Relaxed surfaces of NaSiN3C (Pca21)

Miller indices refer to the conventional cell with roughly a = 5.5 Å, b = 12.1 Å, c = 4.8 Å. A slab's termination, or an adsorbate's site, needn't be the most stable one. Unless it was free, the lattice is the bulk crystal's, which may come from another functional.

A (112) slab (20 C, 60 N, 20 Na and 20 Si atoms), relaxed in r2SCAN with the first 47 atoms held:
120
Lattice="11.843 0 0 -4.8891 11.707 0 0 0 26.4957" pbc="T T F"
N 7.479 0.655 11.273
Si 8.886 1.658 11.296
C 8.643 4.403 11.307
Na 2.762 5.701 11.402
N 8.769 5.581 11.541
C 6.198 9.302 11.494
N 0.345 0.762 11.82
N -2.604 10.449 11.89
Si 2.037 0.43 11.971
N -0.159 3.489 12.106
Na 0.318 8.135 12.071
N 6.325 8.299 12.154
N 5.035 1.485 12.255
C 0.159 4.628 12.463
Na 6.313 5.911 12.471
N 0.422 5.795 12.635
C -2.286 9.528 12.649
Si 6.442 0.564 12.655
N 9.744 1.592 12.802
Si -0.408 1.956 12.817
N 1.085 10.646 12.897
N 3.529 3.686 13.114
Na 3.869 8.344 13.14
N -2.023 8.513 13.248
N 2.59 1.086 13.478
Si 3.997 2.09 13.501
C 3.754 4.834 13.512
Na -2.127 6.133 13.607
N 3.88 6.012 13.745
C 1.309 9.733 13.699
N 7.299 1.193 14.025
N 4.35 10.881 14.095
Si 8.991 0.861 14.176
N 6.795 3.92 14.311
Na 7.271 8.566 14.276
N 1.436 8.73 14.359
N 0.146 1.916 14.46
C 7.113 5.06 14.668
Na 1.424 6.342 14.676
N 7.376 6.226 14.84
Si 1.553 0.995 14.86
C 4.668 9.959 14.854
N 4.854 2.023 15.007
Si 6.546 2.387 15.022
N -3.804 11.077 15.102
N -1.36 4.117 15.318
Na -1.02 8.775 15.345
N 7.703 4.014 6.887
Na 7.541 6.194 6.874
N 7.491 9.782 7.22
C 8.631 3.395 7.327
N 10.252 0.011 7.447
Na 6.154 2.45 7.827
N 9.588 2.745 7.804
Si 6.825 11.206 7.814
N 3.081 0.739 7.92
C 7.422 8.762 7.936
N -0.713 9.77 8.19
Si 9.33 1.104 8.346
N 7.694 0.791 8.462
Si -0.76 11.396 8.549
N 7.343 7.744 8.575
N 1.329 2.828 8.835
Na 1.422 7.337 8.878
C 1.678 4.01 9.045
Si 1.998 1.286 9.074
C -0.681 8.896 9.091
N 0.659 0.159 9.178
N 1.873 5.172 9.253
Na -0.896 3.465 9.575
N 5.241 0.258 9.7
N 2.278 9.983 9.703
Si 2.098 11.702 9.702
N 4.892 3.022 9.842
Na 5.246 7.545 9.841
N -0.657 8.007 9.891
N 9.998 1.151 10.078
C 4.973 4.197 10.261
Si 11.333 0.155 10.45
C 2.598 9.06 10.444
Na -3.002 7.647 10.478
Si 4.501 1.553 10.599
N 5.057 5.339 10.606
N 2.809 1.232 10.668
N 5.959 10.234 10.722
N 8.428 3.239 10.968
N 2.862 8.048 11.066
N 4.946 8.984 15.521
N 9.552 1.488 15.713
Si -0.85 2.518 15.724
Na 4.997 6.624 15.726
C -1.129 5.211 15.842
C -3.499 10.16 15.879
N 2.379 1.727 16.219
N -0.96 6.344 16.246
Na 2.551 9.069 16.424
Si 4.082 1.425 16.463
N -3.324 9.158 16.531
N -0.606 11.459 16.595
N 7.121 2.405 16.712
Na 8.524 6.861 16.815
Si 8.47 1.451 16.959
Si 1.45 2.828 17.072
C -0.02 10.509 17.128
N -0.131 2.546 17.236
N 2.67 6.625 17.433
C 2.421 5.441 17.49
Na 6.336 9.275 17.481
N 0.499 9.507 17.547
N 2.16 4.243 17.562
Si 5.936 3.013 17.802
N 4.514 2.307 17.853
Na 0.322 7.294 17.929
N 6.223 6.796 18.137
N 8.416 0.434 18.232
C 6.312 5.619 18.343
C 4.002 10.998 18.489
N 6.446 4.396 18.569
N 4.375 9.903 18.744
Na 4.151 7.614 18.998
